Relaxed structures from a DFT study of a neutral Si atom on Ga's site in clean GaN(0001)-2×2 with Ga adatoms

They can include metastable forms and reference structures, such as a clean host or a free molecule. Learned potentials proposed many of the starting structures, and made any amorphous part.

A slab (B3F9Ga62H9N60Si), relaxed in r2SCAN+rVV10 with the first 45 atoms held:
144
Lattice="11.0051 0 0 -5.5026 9.5307 0 0 0 27.5" pbc="T T F"
F 0.544 0.077 6
F 2.546 1.078 6
F 7.915 2.021 6
F 6.047 3.254 6
F 8.049 4.255 6
F 2.412 5.198 6
F 0.545 6.431 6
F 2.546 7.432 6
F -3.091 8.375 6
B 1.834 0 6.457
B 7.337 3.177 6.457
B 1.834 6.354 6.457
H 7.337 0 6.987
H -0.917 1.588 6.987
H 4.586 1.588 6.987
H 1.834 3.177 6.987
H -0.917 4.765 6.987
H 4.585 4.765 6.987
H -3.668 6.354 6.987
H -0.917 7.942 6.987
H 4.585 7.942 6.987
N 1.834 0 7.997
N 7.337 0 7.997
N -0.917 1.588 7.997
N 4.586 1.588 7.997
N 1.834 3.177 7.997
N 7.337 3.177 7.997
N -0.917 4.765 7.997
N 4.585 4.765 7.997
N -3.668 6.354 7.997
N 1.834 6.354 7.997
N -0.917 7.942 7.997
N 4.585 7.942 7.997
Ga 3.668 0 8.635
Ga 9.171 0 8.635
Ga 0.917 1.588 8.635
Ga 6.42 1.588 8.635
Ga -1.834 3.177 8.635
Ga 3.668 3.177 8.635
Ga 0.917 4.765 8.635
Ga 6.42 4.765 8.635
Ga -1.834 6.354 8.635
Ga 3.668 6.354 8.635
Ga -4.585 7.942 8.635
Ga 0.917 7.942 8.635
N 3.665 0.001 10.586
N 9.177 0.008 10.578
N 0.913 1.594 10.564
N 6.416 1.583 10.575
N -1.822 3.169 10.586
N 3.658 3.176 10.578
N 0.918 4.75 10.586
N 6.416 4.771 10.575
N -1.834 6.354 10.567
N 3.675 6.354 10.575
N -4.585 7.946 10.586
N 0.913 7.948 10.575
Ga 1.825 0.015 11.211
Ga -0.899 1.59 11.229
Ga 4.59 1.587 11.229
Ga 1.824 3.162 11.228
Ga 7.337 3.178 11.214
Ga -0.918 4.767 11.229
Ga 4.587 4.766 11.231
Ga 1.833 6.354 11.214
Ga 7.335 6.353 11.231
Ga -0.916 7.944 11.231
Ga 4.585 7.938 11.229
Ga 1.833 9.53 11.23
N 7.359 0.002 13.166
N 1.757 0.135 13.202
N -0.763 1.588 13.209
N 4.591 1.59 13.162
N 1.758 3.043 13.209
N 7.358 3.176 13.158
N 4.573 4.747 13.166
N -0.921 4.772 13.162
N 1.825 6.335 13.158
N -3.676 6.373 13.166
N 4.582 7.938 13.162
N -0.929 7.959 13.167
Ga 3.667 0.018 13.823
Si 0.918 1.588 13.816
Ga 6.433 1.59 13.82
Ga -1.821 3.187 13.823
Ga 3.669 3.159 13.828
Ga 0.902 4.758 13.823
Ga 6.421 4.764 13.843
Ga 3.66 6.343 13.819
Ga -1.841 6.365 13.824
Ga 0.918 7.941 13.843
Ga 6.404 7.952 13.824
Ga 3.684 9.522 13.828
N 0.918 1.588 15.594
N 9.17 0.004 15.743
N 6.427 1.589 15.743
N 3.664 3.179 15.743
N 9.17 3.172 15.739
N 0.921 4.764 15.74
N 3.664 6.347 15.742
N -1.838 6.36 15.746
N -4.582 7.944 15.74
N -1.838 9.528 15.74
N 6.42 4.765 15.793
N 0.917 7.942 15.793
Ga 7.349 0.025 16.431
Ga 4.59 1.588 16.412
Ga 10.061 1.589 16.397
Ga 1.847 3.201 16.397
Ga 7.349 3.153 16.431
Ga -0.92 4.769 16.412
Ga 4.558 4.768 16.431
Ga 1.849 6.331 16.431
Ga -3.654 6.377 16.431
Ga -0.944 7.941 16.431
Ga 4.583 7.937 16.412
Ga -3.655 9.507 16.397
N 4.589 1.588 18.272
N 10.075 1.588 18.348
N 1.84 3.188 18.349
N -0.919 4.767 18.272
N 4.583 7.938 18.272
N -3.662 9.519 18.349
N 7.351 0.025 18.39
N 7.351 3.151 18.391
N 4.556 4.765 18.39
N 1.849 6.327 18.391
N -3.654 6.379 18.39
N -0.947 7.942 18.39
Ga 0.917 1.587 18.737
Ga 6.419 4.764 18.727
Ga 0.917 7.941 18.726
Ga 3.674 0.023 19.149
Ga -1.816 3.193 19.149
Ga 3.674 3.152 19.147
Ga 0.892 4.758 19.15
Ga 6.395 7.949 19.149
Ga 3.686 9.512 19.147
Ga 6.39 1.588 19.164
Ga -1.82 6.328 19.162
Ga 3.682 6.378 19.165
Ga 4.565 1.59 20.838
Ga -0.908 4.749 20.837
Ga 4.595 7.961 20.838
